Relaxed surfaces of Mg13Sb9 (R-3m)

Miller indices refer to the conventional cell with roughly a = 9.1 Å, c = 58.2 Å. A slab's termination, or an adsorbate's site, needn't be the most stable one. Unless it was free, the lattice is the bulk crystal's, which may come from another functional.

A (21-37) slab (104 Mg and 72 Sb atoms), relaxed in r2SCAN+rVV10 with the first 69 atoms held:
176
Lattice="24.178 0 0 -12.089 21.1639 0 0 0 25.3884" pbc="T T F"
Sb 12.946 5.985 10.648
Sb 0.866 5.988 10.655
Mg 3.24 7.593 10.877
Mg 3.997 14.125 10.909
Sb -5.185 15.673 10.967
Sb 1.727 12.383 11.055
Sb 6.908 15.244 11.112
Mg -2.594 16.613 11.15
Mg 9.51 16.617 11.162
Mg -7.665 14.247 11.259
Sb 22.429 2.26 11.449
Mg -9.487 18.878 11.429
Mg 2.587 18.874 11.416
Mg 7.772 0.493 11.512
Mg 19.861 0.493 11.512
Sb 10.362 2.108 11.476
Sb -6.908 20.043 11.548
Mg 0.867 3.277 11.607
Mg 12.941 3.273 11.595
Sb 5.203 19.89 11.574
Mg 11.119 7.903 11.765
Mg 6.048 5.538 11.874
Mg 18.122 5.533 11.861
Sb -3.454 6.906 11.912
Sb 1.727 9.767 11.969
Sb 8.639 6.477 12.057
Mg -0.543 8.026 12.114
Mg 0.214 14.557 12.146
Sb 2.588 16.163 12.369
Sb 14.686 16.165 12.375
Mg -6.908 17.325 12.497
Mg 5.173 17.112 12.581
Sb 6.034 2.735 12.808
Sb 18.166 2.747 12.843
Mg 10.354 19.373 12.847
Mg 3.454 0.986 12.924
Mg 15.543 0.986 12.924
Mg -1.727 19.236 12.886
Mg 8.643 3.764 13
Mg 20.724 3.901 12.962
Sb -11.215 20.402 13.04
Sb 0.831 20.39 13.004
Mg 13.824 6.024 13.267
Mg 1.727 5.812 13.35
Sb 4.311 6.972 13.472
Sb 16.409 6.974 13.479
Mg 18.783 8.58 13.701
Mg -4.638 15.111 13.733
Sb 10.358 16.66 13.791
Sb -6.908 13.37 13.879
Sb -1.727 16.231 13.936
Mg 0.875 17.604 13.986
Mg 12.949 17.599 13.974
Mg 7.878 15.233 14.083
Mg -6.048 19.86 14.24
Mg 11.226 1.48 14.336
Mg 23.315 1.48 14.336
Sb 1.727 3.094 14.3
Sb 13.794 3.247 14.273
Mg 6.056 19.864 14.253
Mg 4.306 4.259 14.419
Mg 16.41 4.263 14.431
Sb -3.432 20.877 14.398
Sb 8.635 21.029 14.372
Mg 2.484 8.89 14.589
Mg -2.587 6.524 14.697
Mg 9.487 6.52 14.685
Sb 12.089 7.893 14.736
Sb 17.27 10.753 14.793
Mg 3.896 17.276 7.207
Sb -5.832 18.224 7.203
Sb 11.04 0.037 7.335
Sb 23.085 0.164 7.282
Sb 6.558 18.05 7.262
Sb -2.485 4.892 7.536
Mg -8.412 17.079 7.453
Mg 19.119 3.84 7.611
Sb 9.657 4.971 7.674
Mg 1.52 0.355 7.777
Mg 7.057 4.086 7.841
Mg -3.721 20.224 7.796
Mg 8.422 20.191 7.784
Mg 13.636 0.471 7.888
Sb 3.549 14.61 7.963
Sb 10.381 11.678 8.231
Sb 18.846 1.175 8.35
Sb 15.506 14.362 8.403
Mg 6.114 15.508 8.406
Mg -6.082 15.579 8.399
Mg 11.354 18.646 8.389
Sb 6.828 1.345 8.452
Mg 12.591 13.441 8.491
Mg -0.613 18.443 8.494
Sb 2.252 19.04 8.542
Mg 9.644 2.179 8.573
Mg 21.624 2.209 8.58
Mg 11.195 7.14 8.636
Sb -9.984 18.945 8.642
Mg 1.011 13.565 8.685
Mg 4.961 20.142 8.709
Mg -7.328 20.332 8.72
Sb 11.065 15.848 8.839
Sb 17.396 5.516 9.054
Sb 5.218 5.78 9.138
Mg 2.695 4.564 9.198
Mg 20.016 6.347 9.189
Sb -0.787 15.62 9.219
Mg 8.053 6.943 9.27
Mg 14.899 4.568 9.412
Mg 1.902 16.391 9.586
Sb 9.789 9.311 9.716
Mg 9.334 13.775 9.66
Mg 13.72 16.191 9.757
Sb 2.566 1.847 9.857
Sb 14.722 1.829 10.042
Mg -5.266 18.278 9.976
Mg 17.415 2.747 10.119
Mg 5.187 2.812 10.137
Mg 6.879 18.07 10.093
Mg -1.663 4.889 10.209
Mg 23.828 0.094 10.299
Mg -0.375 21.141 10.308
Sb -2.703 19.32 10.364
Sb 9.329 19.366 10.358
Mg 10.304 4.759 10.462
Mg 14.983 9.036 15.047
Mg -8.448 15.551 14.974
Sb 0.147 7.325 15.241
Sb -6.012 17.142 15.215
Mg 6.862 1.788 15.336
Sb 6.144 17.084 15.293
Mg 8.714 18.362 15.357
Mg 18.78 2.04 15.539
Sb 21.54 3.628 15.627
Mg -3.511 18.238 15.604
Sb 9.241 3.6 15.727
Mg -0.106 4.628 15.713
Mg -10.276 20.304 15.671
Mg 1.654 20.353 15.707
Sb 16.431 0.047 15.823
Mg 5.401 7.429 15.985
Sb 4.513 0.141 16.065
Sb 9.381 13.854 16.066
Mg 10.03 9.44 16.239
Mg 17.066 6.663 16.343
Mg 11.906 3.594 16.44
Sb -4.371 7.777 16.438
Mg 11.086 16.2 16.543
Mg 4.159 18.511 16.458
Mg -0.98 16.88 16.64
Mg 14.968 2.189 16.747
Sb 13.919 17.275 16.669
Mg -7.792 18.595 16.702
Mg 2.754 2.211 16.833
Mg 13.578 6.72 16.79
Sb 1.642 17.632 16.822
Sb 8.035 7.557 16.913
Mg 9.854 20.814 16.907
Mg -2.264 20.907 16.939
Mg 19.648 5.084 17.014
Mg 2.642 6.874 17.002
Mg 7.17 4.983 17.133
Sb 3.721 9.448 17.056
Mg 6.53 10.053 17.088
Sb 17.18 3.861 17.176
Mg 17.839 9.534 17.188
Mg 8.011 15.983 17.246
Sb 4.403 4.532 17.264
Sb 0.277 0.665 17.445
Sb 12.34 0.97 17.456
Sb 8.857 11.536 17.608
Sb 15.349 8.426 17.834
Mg 12.205 19.062 18.044
Sb 9.547 18.222 18.117
Sb -2.603 18.453 18.275
Mg 0.025 19.396 18.268

A (11-20) slab (78 Mg and 54 Sb atoms), relaxed in r2SCAN+rVV10 with the first 66 atoms held:
132
Lattice="15.8282 0 0 5.2761 19.9799 0 0 0 28.0476" pbc="T T F"
Mg 3.794 6.912 11.456
Mg 17.311 13.068 11.456
Mg 3.957 0 11.739
Mg 11.871 0 11.739
Sb 14.493 1.689 11.71
Mg 1.325 2.596 11.729
Mg 9.239 2.596 11.749
Mg 6.601 4.643 11.729
Mg 14.515 4.643 11.749
Sb 9.236 5.469 11.745
Sb 17.15 5.469 11.734
Sb 3.954 14.51 11.734
Sb 11.868 14.51 11.745
Mg 6.589 15.337 11.749
Mg 14.503 15.337 11.729
Mg 11.865 17.383 11.749
Mg 19.779 17.383 11.729
Sb 6.612 18.291 11.71
Sb 6.578 1.689 11.768
Sb 14.526 18.291 11.768
Mg 11.708 6.912 12.022
Mg 9.396 13.068 12.022
Mg 0 0 14.024
Mg 7.914 0 14.024
Sb 10.552 1.536 14.024
Sb 2.671 1.689 14.024
Mg 13.178 2.596 14.024
Mg 5.276 2.739 14.024
Mg 10.552 4.415 14.024
Mg 2.627 4.643 14.024
Sb 13.184 5.469 14.024
Sb 5.276 5.922 14.024
Mg 8.241 6.912 14.024
Sb 10.552 8.604 14.024
Sb 10.552 11.376 14.024
Mg 12.864 13.068 14.024
Sb 15.828 14.058 14.024
Sb 7.92 14.51 14.024
Mg 18.478 15.337 14.024
Mg 10.552 15.565 14.024
Mg 15.828 17.241 14.024
Mg 7.926 17.383 14.024
Sb 18.433 18.291 14.024
Sb 10.552 18.444 14.024
Mg 11.708 6.912 16.026
Mg 9.396 13.068 16.026
Mg 3.957 0 16.308
Mg 11.871 0 16.308
Sb 6.578 1.689 16.28
Sb 14.493 1.689 16.337
Mg 1.325 2.596 16.319
Mg 9.239 2.596 16.298
Mg 6.601 4.643 16.318
Mg 14.515 4.643 16.298
Sb 9.236 5.469 16.303
Sb 17.15 5.469 16.314
Sb 3.954 14.51 16.314
Sb 11.868 14.51 16.303
Mg 6.589 15.337 16.298
Mg 14.503 15.337 16.318
Mg 11.865 17.383 16.298
Mg 19.779 17.383 16.319
Sb 6.612 18.291 16.337
Sb 14.526 18.291 16.28
Mg 3.794 6.912 16.591
Mg 17.311 13.068 16.591
Sb 14.408 1.892 6.771
Sb 6.696 18.088 6.771
Sb 17.063 5.558 7.077
Sb 4.042 14.422 7.077
Mg 1.152 2.774 7.203
Mg 19.952 17.206 7.203
Mg 14.475 4.488 7.789
Mg 6.63 15.492 7.789
Mg 3.257 7.131 8.234
Mg 17.848 12.849 8.234
Mg 0 0 8.353
Mg 13.123 1.367 9.16
Mg 7.981 18.613 9.16
Sb 2.595 1.574 9.377
Sb 10.348 1.577 9.436
Mg 2.559 4.461 9.419
Sb 5.301 5.488 9.358
Mg 15.942 6.814 9.45
Mg 5.163 13.166 9.45
Sb 15.803 14.492 9.358
Mg 18.545 15.519 9.419
Sb 10.757 18.403 9.436
Sb 18.509 18.406 9.377
Mg 5.101 2.729 9.571
Sb 13.125 6.122 9.643
Sb 7.979 13.858 9.643
Mg 16.003 17.251 9.571
Mg 10.991 4.317 9.759
Mg 10.113 15.663 9.759
Mg 7.914 0 9.866
Sb 17.95 8.707 10.233
Sb 3.154 11.273 10.233
Sb 17.956 8.691 17.948
Sb 3.149 11.289 17.948
Mg 7.914 0 18.114
Mg 5.23 2.814 18.463
Mg 13.205 2.823 18.545
Mg 10.524 4.594 18.543
Mg 10.58 15.386 18.543
Mg 7.899 17.157 18.545
Mg 15.875 17.166 18.463
Mg 0 0 18.557
Mg 2.638 4.517 18.625
Sb 13.087 5.814 18.573
Sb 8.017 14.166 18.573
Mg 18.467 15.462 18.625
Sb 2.695 1.63 18.678
Mg 15.999 6.688 18.656
Mg 5.105 13.292 18.656
Sb 18.409 18.35 18.678
Sb 5.35 5.539 18.764
Sb 15.755 14.441 18.764
Sb 10.258 1.786 18.855
Sb 10.846 18.194 18.855
Mg 3.317 7.137 19.903
Mg 17.788 12.843 19.903
Mg 12.227 0.458 20.208
Mg 8.877 19.522 20.208
Mg 1.122 2.706 20.728
Mg 19.983 17.274 20.728
Mg 14.486 4.703 20.751
Mg 6.618 15.277 20.751
Sb 14.366 1.901 21.029
Sb 6.738 18.079 21.029
Sb 17.152 5.467 21.085
Sb 3.952 14.513 21.085

A (11-23) slab (78 Mg and 54 Sb atoms), relaxed in r2SCAN+rVV10 with the first 76 atoms held:
132
Lattice="15.8282 0 0 -2.638 20.4957 0 0 0 30.2132" pbc="T T F"
Mg 10.552 2.267 11.637
Mg 9.396 11.148 11.614
Mg 2.627 2.489 11.687
Sb 3.954 12.619 11.655
Sb 11.868 12.616 11.665
Mg -1.325 13.425 11.835
Sb 13.184 3.295 11.872
Mg 6.589 13.421 11.854
Sb 5.276 3.736 11.973
Mg 8.241 4.701 12.193
Mg 3.951 15.42 12.291
Mg 11.865 15.416 12.311
Sb -1.302 16.297 12.531
Sb 6.612 16.309 12.475
Sb 10.552 6.35 12.571
Mg 1.319 17.949 12.88
Mg 9.233 17.949 12.88
Sb 10.552 9.052 13.188
Sb 3.94 19.602 13.228
Sb 11.855 19.589 13.284
Mg 6.601 20.483 13.448
Mg -1.313 20.478 13.468
Mg 12.864 10.702 13.566
Sb 0 11.667 13.786
Mg 6.601 1.977 13.924
Mg 14.515 1.982 13.905
Sb 7.92 12.108 13.887
Sb 1.322 2.784 14.104
Sb 9.236 2.786 14.094
Mg 11.708 4.255 14.145
Mg 2.65 12.914 14.072
Mg 10.552 13.136 14.122
Mg 0 14.77 14.496
Mg 7.926 14.909 14.528
Mg 3.794 4.129 14.696
Sb 2.605 15.794 14.73
Sb 10.552 15.943 14.764
Mg 5.276 17.44 15.107
Mg 13.19 17.44 15.107
Sb 0 18.937 15.449
Mg 9.396 10.255 15.517
Sb 7.947 19.086 15.483
Mg 2.626 19.971 15.685
Mg 10.552 20.11 15.717
Mg 2.638 1.248 16.091
Mg 10.541 1.47 16.142
Mg 1.482 10.129 16.068
Sb 3.954 11.597 16.12
Sb 11.868 11.6 16.109
Sb 5.27 2.276 16.326
Mg -1.325 12.402 16.308
Mg 6.589 12.407 16.289
Sb 13.19 2.717 16.427
Mg 0.327 3.682 16.648
Mg 11.865 14.402 16.745
Mg 3.951 14.397 16.765
Sb -1.302 15.291 16.929
Sb 2.638 5.332 17.025
Sb 6.612 15.278 16.985
Mg 1.319 16.931 17.334
Mg 9.233 16.931 17.334
Sb 2.638 8.033 17.643
Sb 3.94 18.57 17.738
Sb 11.855 18.583 17.682
Mg -1.313 19.464 17.903
Mg 6.601 19.459 17.923
Mg 4.95 9.683 18.02
Sb 7.914 10.648 18.241
Sb 0.006 11.089 18.342
Mg 6.601 0.963 18.359
Mg 14.515 0.959 18.379
Sb 1.322 1.768 18.548
Mg 10.564 11.895 18.526
Sb 9.236 1.765 18.558
Mg 3.794 3.236 18.599
Mg 2.638 12.117 18.577
Sb 4.029 13.599 7.098
Sb 6.478 17.471 7.838
Mg 4.067 16.292 7.903
Mg 6.655 14.659 8.069
Mg 2.238 11.682 8.19
Sb 6.45 0.393 8.723
Mg 5.317 11.956 9.034
Mg 9.158 0.916 9.056
Sb -0.069 13.068 9.225
Mg 1.684 19.295 9.201
Sb 9.344 3.683 9.382
Sb 8.007 12.568 9.416
Mg 2.641 14.142 9.578
Mg 6.71 3.022 9.673
Mg 10.229 14.165 9.954
Mg 8.015 17.18 10.085
Sb 3.486 10.094 10.249
Mg 0.021 15.672 10.165
Sb 2.52 16.884 10.239
Sb 10.793 16.9 10.184
Mg 11.537 5.013 10.437
Mg 5.146 18.619 10.363
Sb -0.266 20.276 10.843
Sb 7.937 19.97 10.977
Mg 13.111 18.334 11.096
Mg 1.225 11.547 11.232
Mg 13.097 0.572 11.367
Mg 5.295 0.757 11.351
Mg 0.022 13.775 18.839
Mg 13.085 16.454 19.141
Sb 2.523 14.909 19.228
Mg 11.859 3.025 19.3
Sb 10.852 14.668 19.338
Mg 8.045 14.949 19.505
Mg 1.691 9.388 19.795
Sb 7.914 17.924 19.922
Mg 5.181 16.47 20.07
Mg 10.484 18.929 20.117
Mg 2.542 19.287 20.079
Sb -0.344 18.05 20.157
Mg 6.534 11.897 20.282
Mg 10.658 0.276 20.548
Mg 2.513 0.352 20.595
Sb 4.999 1.624 20.722
Sb 3.957 10.67 20.701
Sb 13.435 1.007 20.955
Mg 9.048 2.992 21.112
Mg 4.028 13.39 21.137
Sb 11.026 4.883 21.222
Mg 1.74 16.616 21.245
Sb 6.486 14.36 21.684
Sb 3.818 17.995 22.317
Mg 6.522 18.631 22.268
Mg 6.819 0.349 22.386
Mg 11.717 2.592 22.512
Sb 9.44 0.813 23.116

A (11-23) slab (130 Mg and 90 Sb atoms), relaxed in r2SCAN+rVV10 with the first 76 atoms held:
220
Lattice="15.8282 0 0 -2.638 20.4957 0 0 0 39.1217" pbc="T T F"
Mg 2.638 1.248 16.091
Mg 10.541 1.47 16.142
Mg 1.482 10.129 16.068
Sb 3.954 11.597 16.12
Sb 11.868 11.6 16.109
Sb 5.27 2.276 16.326
Mg -1.325 12.402 16.308
Mg 6.589 12.407 16.289
Sb 13.19 2.717 16.427
Mg 0.327 3.682 16.648
Mg 11.865 14.402 16.745
Mg 3.951 14.397 16.765
Sb -1.302 15.291 16.929
Sb 2.638 5.332 17.025
Sb 6.612 15.278 16.985
Mg 1.319 16.931 17.334
Mg 9.233 16.931 17.334
Sb 2.638 8.033 17.643
Sb 3.94 18.57 17.738
Sb 11.855 18.583 17.682
Mg -1.313 19.464 17.903
Mg 6.601 19.459 17.923
Mg 4.95 9.683 18.02
Sb 7.914 10.648 18.241
Sb 0.006 11.089 18.342
Mg 6.601 0.963 18.359
Mg 14.515 0.959 18.379
Sb 1.322 1.768 18.548
Mg 10.564 11.895 18.526
Sb 9.236 1.765 18.558
Mg 3.794 3.236 18.599
Mg 2.638 12.117 18.577
Mg 7.914 13.751 18.95
Mg 0.012 13.89 18.982
Mg 11.708 3.11 19.15
Sb 10.519 14.775 19.184
Sb 2.638 14.924 19.218
Mg 5.276 16.421 19.561
Mg 13.19 16.421 19.561
Sb 7.914 17.918 19.903
Sb 0.033 18.067 19.937
Mg 1.482 9.237 19.971
Mg 10.54 18.952 20.14
Mg 2.638 19.091 20.171
Mg 10.552 0.229 20.545
Mg 9.396 9.111 20.523
Mg 2.627 0.451 20.596
Sb 3.954 10.581 20.563
Sb 11.868 10.579 20.574
Mg -1.325 11.388 20.743
Sb 13.184 1.257 20.78
Mg 6.589 11.384 20.763
Sb 5.276 1.699 20.881
Mg 8.241 2.664 21.102
Mg 3.951 13.383 21.199
Mg 11.865 13.379 21.219
Sb -1.302 14.259 21.44
Sb 6.612 14.272 21.383
Sb 10.552 4.313 21.479
Mg 1.319 15.912 21.788
Mg 9.233 15.912 21.788
Sb 10.552 7.015 22.097
Sb 3.94 17.564 22.136
Sb 11.855 17.552 22.193
Mg -1.313 18.441 22.377
Mg 6.601 18.445 22.357
Mg 12.864 8.664 22.474
Sb 0 9.629 22.695
Sb 7.92 10.071 22.796
Mg 3.963 20.436 22.833
Mg 11.877 20.44 22.813
Sb 1.322 0.747 23.013
Sb 9.236 0.749 23.002
Mg 2.65 10.877 22.98
Mg 10.552 11.099 23.031
Mg 11.708 2.217 23.053
Sb 4.295 13.606 7.021
Sb 6.855 17.459 7.54
Mg 4.359 16.338 7.595
Mg 6.843 14.663 8.017
Mg 2.495 11.76 8.249
Sb 6.33 1.037 8.57
Mg 5.505 12.012 9.061
Mg 1.744 19.617 9.098
Mg 8.966 1.856 9.15
Sb 0.229 13.236 9.152
Mg 5.322 19.183 9.22
Sb 8.249 12.556 9.267
Mg 2.982 14.343 9.524
Mg 6.531 3.629 9.839
Sb 9.105 4.626 9.805
Sb 2.789 17.182 9.803
Mg 10.236 14.369 9.943
Mg 0.337 15.835 10.102
Mg 8.022 17.576 10.087
Sb 3.71 10.23 10.338
Sb 10.783 17.092 10.295
Sb 7.725 20.487 10.649
Sb -0.192 20.348 10.909
Mg 13.11 18.449 11.236
Mg 5.359 0.948 11.313
Mg 12.834 1.097 11.3
Mg 1.493 11.764 11.258
Mg 11.096 6.058 11.486
Mg 9.533 11.17 11.497
Sb 11.959 12.745 11.518
Sb 4.185 12.866 11.607
Mg -1.2 13.44 11.609
Mg 10.344 2.803 11.697
Mg 6.976 13.521 11.691
Mg 2.657 2.527 11.795
Sb 12.994 3.895 11.826
Sb 5.134 3.815 12.185
Sb 11.204 8.881 12.222
Mg 11.975 15.511 12.307
Mg 4.124 16.853 12.332
Sb -1.116 16.344 12.406
Sb 6.854 16.33 12.442
Mg 8.123 4.987 12.561
Mg 1.124 18.369 12.855
Mg 9.447 17.848 12.983
Sb 11.612 20.013 13.106
Sb 3.863 19.664 13.184
Mg 9.224 0.089 13.281
Mg 1.149 0.123 13.499
Mg 12.976 10.876 13.498
Mg 14.352 2.425 13.821
Sb 0.059 11.844 13.783
Sb 8.047 11.976 13.859
Mg 6.547 2.017 13.965
Sb 9.893 6.876 14.049
Mg 2.829 13.026 14.047
Sb 1.255 2.882 14.074
Mg 10.635 13.142 14.053
Sb 9.129 2.889 14.219
Mg 11.581 4.376 14.351
Mg 0.097 14.826 14.493
Mg 7.985 14.857 14.543
Sb 2.713 15.858 14.622
Mg 9.874 9.872 14.739
Mg 3.778 4.177 14.762
Sb 10.654 15.951 14.784
Mg 5.433 17.405 15.302
Mg 13.221 17.355 15.393
Sb -0.108 18.983 15.389
Sb 7.94 19.171 15.366
Mg 2.628 19.962 15.696
Mg 10.562 20.195 15.717
Mg 0 12.638 23.412
Mg 7.899 12.824 23.446
Sb 10.589 13.883 23.628
Sb 2.608 13.696 23.678
Mg 13.055 15.504 23.914
Mg 5.306 15.24 24.23
Sb -0.114 16.875 24.342
Mg 3.266 2.556 24.437
Mg 9.385 8.131 24.384
Sb 7.891 17.016 24.427
Mg 2.514 18.03 24.524
Mg 10.448 18.142 24.597
Mg 1.668 7.966 24.785
Sb 4.089 9.515 24.907
Sb 3.321 5.479 25.073
Sb 11.858 9.517 25.052
Mg -0.095 19.71 25.061
Mg 7.781 19.887 25.131
Sb 5.105 0.433 25.187
Sb 13.121 0.601 25.321
Mg -1.249 9.896 25.282
Mg 6.781 10.301 25.356
Mg 0.138 1.555 25.614
Mg 11.974 12.293 25.605
Mg 3.987 12.272 25.778
Sb 6.666 13.152 25.92
Sb -1.082 12.895 25.974
Mg 9.296 14.642 26.148
Mg 1.179 14.954 26.196
Sb 3.706 16.499 26.495
Sb 11.712 16.55 26.548
Mg 5.191 7.385 26.557
Mg -1.444 17.393 26.785
Sb 1.99 3.478 26.914
Sb 8.057 8.219 26.873
Mg 6.42 17.186 26.929
Sb 0.148 8.39 27.215
Mg 10.11 10.139 27.178
Mg 3.758 19.437 27.218
Mg 2.81 9.478 27.424
Mg 11.673 19.386 27.442
Sb 6.452 19.99 27.521
Sb -1.475 20.16 27.537
Mg 3.649 1.133 27.614
Mg 2.179 6.317 27.677
Mg 0.261 11.159 27.698
Mg 13.145 14.378 27.843
Sb 10.717 12.778 28.079
Mg 11.627 0.828 28.299
Sb 2.693 12.318 28.385
Mg 7.932 12.831 28.514
Sb -0.316 15.882 28.907
Mg 6.651 9.169 29.029
Sb 7.6 15.67 29.034
Mg 10.224 16.647 28.967
Mg 2.569 17.078 28.986
Sb 4.144 7.757 29.254
Mg -0.142 18.665 29.446
Mg 7.766 18.529 29.587
Mg 5.128 13.796 29.706
Sb 2.302 19.945 29.664
Sb 10.522 19.224 29.942
Mg 4.16 10.51 30
Mg 1.68 14.306 29.983
Mg 8.801 0.784 30.058
Sb 10.774 2.688 30.191
Sb 6.64 11.518 30.616
Sb 3.607 15.726 31.339
Mg 6.295 16.508 31.356
Mg 3.992 18.629 31.404
Mg 11.492 0.411 31.482
Sb 6.569 19.177 32.153

A (2 0 -2 11) slab (104 Mg and 72 Sb atoms), relaxed in r2SCAN+rVV10 with the first 108 atoms held:
176
Lattice="9.1384 0 0 -4.5692 49.3848 0 0 0 30.4445" pbc="T T F"
Mg 2.295 21.045 11.409
Mg 6.844 21.045 11.409
Mg 4.569 45.727 11.395
Mg 0 45.618 11.488
Sb 4.569 22.675 11.849
Sb -2.256 47.234 11.925
Sb 2.256 47.234 11.925
Mg 0 0 12.013
Mg 4.569 0 12.013
Sb 0 22.571 11.965
Mg -2.285 24.692 12.013
Mg 2.285 24.692 12.013
Sb 2.313 2.151 12.102
Sb 6.825 2.151 12.102
Sb 4.569 26.814 12.061
Sb 0 26.71 12.178
Mg 4.569 3.766 12.539
Mg 0 3.658 12.632
Mg -2.274 28.34 12.618
Mg 2.274 28.34 12.618
Mg -2.567 41.371 12.741
Mg 2.567 41.371 12.741
Sb 4.569 39.322 12.8
Mg 4.569 16.966 13.137
Sb 2.29 18.718 13.095
Sb 6.848 18.718 13.095
Sb 4.569 43.405 13.088
Sb 0 43.043 13.359
Mg 4.569 20.345 13.54
Mg -2.295 31.546 13.55
Mg 2.295 31.546 13.55
Mg 4.569 6.864 13.564
Mg 0 6.673 13.688
Mg 0 20.154 13.665
Mg -2.295 44.856 13.679
Mg 2.295 44.856 13.679
Sb 0 33.36 13.87
Sb 2.279 8.299 14.133
Sb 6.859 8.299 14.133
Mg 0 10.051 14.091
Sb 4.569 32.997 14.141
Sb 4.569 37.08 14.429
Mg -2.567 35.032 14.488
Mg 2.567 35.032 14.488
Mg 4.569 23.36 14.597
Mg -2.274 48.062 14.611
Mg 2.274 48.062 14.611
Mg 0 23.251 14.69
Sb 4.569 0.307 15.05
Sb -2.256 24.866 15.127
Sb 2.256 24.866 15.127
Sb 0 0.203 15.167
Mg 2.285 2.325 15.215
Mg 6.854 2.325 15.215
Mg 0 27.018 15.215
Mg 4.569 27.018 15.215
Sb 4.569 4.447 15.263
Sb -2.256 29.169 15.304
Sb 2.256 29.169 15.304
Sb 0 4.343 15.38
Mg 0 30.784 15.74
Mg 2.274 5.973 15.819
Mg 6.864 5.973 15.819
Mg 4.569 30.675 15.834
Mg 2.567 19.003 15.943
Mg 6.571 19.003 15.943
Sb 4.569 16.955 16.002
Sb 4.569 21.038 16.289
Mg 0 43.984 16.339
Sb -2.279 45.736 16.297
Sb 2.279 45.736 16.297
Sb 0 20.676 16.561
Mg 0 47.363 16.742
Mg 2.295 9.179 16.752
Mg 6.844 9.179 16.752
Mg 0 33.881 16.766
Mg 2.295 22.489 16.881
Mg 6.844 22.489 16.881
Mg 4.569 33.69 16.89
Mg 4.569 47.171 16.867
Sb 0 10.992 17.072
Sb 4.569 10.63 17.343
Sb -2.29 35.317 17.335
Sb 2.29 35.317 17.335
Mg 4.569 37.069 17.293
Sb 4.569 14.713 17.63
Mg 2.567 12.664 17.69
Mg 6.571 12.664 17.69
Mg 4.569 0.992 17.799
Mg -2.274 25.695 17.813
Mg 2.274 25.695 17.813
Mg 0 0.884 17.892
Sb 2.256 2.499 18.329
Sb 6.883 2.499 18.329
Sb 0 27.325 18.252
Mg 0 4.65 18.417
Mg 4.569 4.65 18.417
Sb 4.569 27.221 18.369
Mg -2.285 29.343 18.417
Mg 2.285 29.343 18.417
Sb 2.256 6.802 18.506
Sb 6.883 6.802 18.506
Sb 0 31.465 18.465
Sb 4.569 31.36 18.582
Mg 0 8.417 18.942
Mg 4.569 8.308 19.036
Mg -2.295 32.99 19.021
Mg 2.295 32.99 19.021
Mg 4.569 1.946 7.248
Sb 2.377 3.625 7.519
Sb 6.762 3.625 7.519
Mg 0 2.337 7.657
Mg 4.569 5.104 8.218
Mg -2.309 43.557 8.398
Mg 2.309 43.557 8.398
Sb 4.569 45.204 8.544
Sb 0 48.976 8.709
Sb 0 44.996 8.762
Mg -2.308 47.167 9.042
Mg 2.308 47.167 9.042
Sb 4.569 49.231 8.954
Mg 2.407 1.279 9.425
Mg 6.732 1.279 9.425
Sb -2.302 41.108 9.695
Sb 2.302 41.108 9.695
Mg 4.569 39.605 10.091
Mg 2.247 4.456 10.278
Mg 6.891 4.456 10.278
Mg 4.569 42.751 10.325
Mg 0 42.453 10.454
Mg 0 28.999 10.589
Mg 4.569 29.301 10.708
Sb 4.569 6.29 10.764
Sb -2.226 30.679 10.766
Sb 2.226 30.679 10.766
Sb 0 5.946 10.916
Sb 0 10.284 11.243
Mg 1.814 8.149 11.299
Mg 7.324 8.149 11.299
Mg 0 32.136 11.327
Mg -1.952 45.903 19.125
Mg 1.952 45.903 19.125
Sb 0 43.781 19.198
Sb 2.277 23.416 19.511
Sb 6.862 23.416 19.511
Sb 0 48.031 19.614
Mg 0 21.67 19.71
Sb 4.569 47.742 19.681
Mg 2.232 0.086 19.826
Mg 6.907 0.086 19.826
Mg 0 25.044 19.997
Mg -2.025 36.142 19.977
Mg 2.025 36.142 19.977
Mg 4.569 24.865 20.122
Sb 4.569 38.021 20.094
Mg -1.941 39.418 20.389
Mg 1.941 39.418 20.389
Sb 0 41.405 20.687
Mg 4.569 28.048 21.024
Mg 0 28.11 20.991
Mg 0 31.447 21.35
Sb 0 37.541 21.352
Mg 4.569 31.582 21.454
Sb -2.301 29.632 21.714
Sb 2.301 29.632 21.714
Mg 4.569 35.525 21.663
Sb -2.424 33.742 21.773
Sb 2.424 33.742 21.773
Mg -1.826 23.562 22.348
Mg 1.826 23.562 22.348
Mg 0 34.953 22.283
Sb 0 21.452 22.526
Sb 0 25.811 22.811
Sb 4.569 25.503 22.88
Mg -2.358 27.175 23.071
Mg 2.358 27.175 23.071
